Relaxed surfaces of Ru7Ta16 (I4/mmm)

Miller indices refer to the conventional cell with roughly a = 3.2 Å, c = 75.6 Å. A slab's termination, or an adsorbate's site, needn't be the most stable one. Unless it was free, the lattice is the bulk crystal's, which may come from another functional.

A (001) slab (Ru7Ta16), relaxed in r2SCAN:
23
Lattice="3.1877 0 0 0 3.1877 0 0 0 50.643" pbc="T T F"
Ru 0 0 7.53
Ta 1.594 1.594 8.804
Ta 0 0 10.579
Ru 1.594 1.594 12.132
Ta 0 0 13.762
Ta 1.594 1.594 15.441
Ta 0 0 17.134
Ru 1.594 1.594 18.734
Ta 0 0 20.326
Ta 1.594 1.594 22.027
Ta 0 0 23.726
Ru 1.594 1.594 25.322
Ta 0 0 26.917
Ta 1.594 1.594 28.616
Ta 0 0 30.317
Ru 1.594 1.594 31.909
Ta 0 0 33.509
Ta 1.594 1.594 35.202
Ta 0 0 36.881
Ru 1.594 1.594 38.511
Ta 0 0 40.064
Ta 1.594 1.594 41.839
Ru 0 0 43.113

A (001) slab with H added as an adsorbate (HRu28Ta64), relaxed in r2SCAN with the first 48 atoms held:
93
Lattice="6.3753 0 0 0 6.3753 0 0 0 50.643" pbc="T T F"
Ru 0 0 6.28
Ru 3.188 0 6.28
Ru 0 3.188 6.28
Ru 3.188 3.188 6.28
Ta 1.594 1.594 7.554
Ta 4.781 1.594 7.554
Ta 1.594 4.781 7.554
Ta 4.781 4.781 7.554
Ta 0 0 9.329
Ta 3.188 0 9.329
Ta 0 3.188 9.329
Ta 3.188 3.188 9.329
Ru 1.594 1.594 10.882
Ru 4.781 1.594 10.882
Ru 1.594 4.781 10.882
Ru 4.781 4.781 10.882
Ta 0 0 12.512
Ta 3.188 0 12.512
Ta 0 3.188 12.512
Ta 3.188 3.188 12.512
Ta 1.594 1.594 14.191
Ta 4.781 1.594 14.191
Ta 1.594 4.781 14.191
Ta 4.781 4.781 14.191
Ta 0 0 15.884
Ta 3.188 0 15.884
Ta 0 3.188 15.884
Ta 3.188 3.188 15.884
Ru 1.594 1.594 17.484
Ru 4.781 1.594 17.484
Ru 1.594 4.781 17.484
Ru 4.781 4.781 17.484
Ta 0 0 19.076
Ta 3.188 0 19.076
Ta 0 3.188 19.076
Ta 3.188 3.188 19.076
Ta 1.594 1.594 20.777
Ta 4.781 1.594 20.777
Ta 1.594 4.781 20.777
Ta 4.781 4.781 20.777
Ta 0 0 22.476
Ta 3.188 0 22.476
Ta 0 3.188 22.476
Ta 3.188 3.188 22.476
Ru 1.594 1.594 24.072
Ru 4.781 1.594 24.072
Ru 1.594 4.781 24.072
Ru 4.781 4.781 24.072
Ta 0 0 25.669
Ta 3.188 0 25.669
Ta 0 3.188 25.669
Ta 3.188 3.188 25.669
Ta 1.594 1.594 27.362
Ta 4.782 1.594 27.362
Ta 1.594 4.782 27.362
Ta 4.782 4.782 27.362
Ta 0 0 29.058
Ta 3.188 0 29.058
Ta 0 3.188 29.058
Ta 3.188 3.188 29.057
Ru 1.594 1.594 30.651
Ru 4.781 1.594 30.651
Ru 1.594 4.781 30.651
Ru 4.781 4.781 30.651
Ta 0 0 32.255
Ta 3.188 0 32.255
Ta 0 3.188 32.255
Ta 3.188 3.188 32.256
Ta 1.594 1.594 33.942
Ta 4.781 1.594 33.942
Ta 1.594 4.781 33.942
Ta 4.781 4.781 33.942
Ta 0 0 35.62
Ta 3.188 0 35.627
Ta 0 3.188 35.627
Ta 3.188 3.188 35.628
Ru 1.599 1.599 37.247
Ru 4.776 1.599 37.247
Ru 1.599 4.776 37.247
Ru 4.776 4.776 37.247
Ta 0 0 38.77
Ta 3.188 0 38.81
Ta 0 3.188 38.81
Ta 3.188 3.188 38.822
Ta 1.584 1.584 40.591
Ta 4.791 1.584 40.591
Ta 1.584 4.791 40.591
Ta 4.791 4.791 40.591
Ru 0 0 41.893
Ru 3.188 0 41.879
Ru 0 3.188 41.879
Ru 3.188 3.188 41.87
H 0 0 43.541

A (001) slab with H added as an adsorbate (HRu28Ta64), relaxed in r2SCAN with the first 48 atoms held:
93
Lattice="6.3753 0 0 0 6.3753 0 0 0 50.643" pbc="T T F"
Ru 0 0 6.28
Ru 3.188 0 6.28
Ru 0 3.188 6.28
Ru 3.188 3.188 6.28
Ta 1.594 1.594 7.554
Ta 4.781 1.594 7.554
Ta 1.594 4.781 7.554
Ta 4.781 4.781 7.554
Ta 0 0 9.329
Ta 3.188 0 9.329
Ta 0 3.188 9.329
Ta 3.188 3.188 9.329
Ru 1.594 1.594 10.882
Ru 4.781 1.594 10.882
Ru 1.594 4.781 10.882
Ru 4.781 4.781 10.882
Ta 0 0 12.512
Ta 3.188 0 12.512
Ta 0 3.188 12.512
Ta 3.188 3.188 12.512
Ta 1.594 1.594 14.191
Ta 4.781 1.594 14.191
Ta 1.594 4.781 14.191
Ta 4.781 4.781 14.191
Ta 0 0 15.884
Ta 3.188 0 15.884
Ta 0 3.188 15.884
Ta 3.188 3.188 15.884
Ru 1.594 1.594 17.484
Ru 4.781 1.594 17.484
Ru 1.594 4.781 17.484
Ru 4.781 4.781 17.484
Ta 0 0 19.076
Ta 3.188 0 19.076
Ta 0 3.188 19.076
Ta 3.188 3.188 19.076
Ta 1.594 1.594 20.777
Ta 4.781 1.594 20.777
Ta 1.594 4.781 20.777
Ta 4.781 4.781 20.777
Ta 0 0 22.476
Ta 3.188 0 22.476
Ta 0 3.188 22.476
Ta 3.188 3.188 22.476
Ru 1.594 1.594 24.072
Ru 4.781 1.594 24.072
Ru 1.594 4.781 24.072
Ru 4.781 4.781 24.072
Ta 0 0 25.669
Ta 3.188 0 25.669
Ta 0 3.188 25.669
Ta 3.188 3.188 25.669
Ta 1.594 1.594 27.36
Ta 4.781 1.594 27.36
Ta 1.594 4.781 27.36
Ta 4.782 4.781 27.36
Ta 0 0 29.055
Ta 3.188 0 29.055
Ta 0 3.188 29.055
Ta 3.188 3.188 29.055
Ru 1.594 1.594 30.648
Ru 4.781 1.594 30.648
Ru 1.594 4.781 30.648
Ru 4.781 4.781 30.648
Ta 0 0 32.251
Ta 3.188 0 32.251
Ta 0 3.188 32.251
Ta 3.188 3.188 32.251
Ta 1.594 1.594 33.939
Ta 4.781 1.594 33.939
Ta 1.594 4.781 33.94
Ta 4.782 4.781 33.94
Ta 0 0.001 35.621
Ta 3.188 0.002 35.621
Ta 0 3.187 35.621
Ta 3.188 3.186 35.621
Ru 1.594 1.594 37.244
Ru 4.782 1.594 37.244
Ru 1.594 4.781 37.245
Ru 4.781 4.781 37.245
Ta 0 3.195 38.804
Ta 3.188 3.197 38.802
Ta 0 6.368 38.804
Ta 3.188 6.366 38.802
Ta 1.605 1.594 40.555
Ta 4.77 1.594 40.555
Ta 1.593 4.781 40.59
Ta 4.782 4.781 40.59
Ru 3.188 0.005 41.867
Ru 0 0.073 41.88
Ru 0 3.115 41.88
Ru 3.188 3.182 41.867
H 0 1.594 42.951
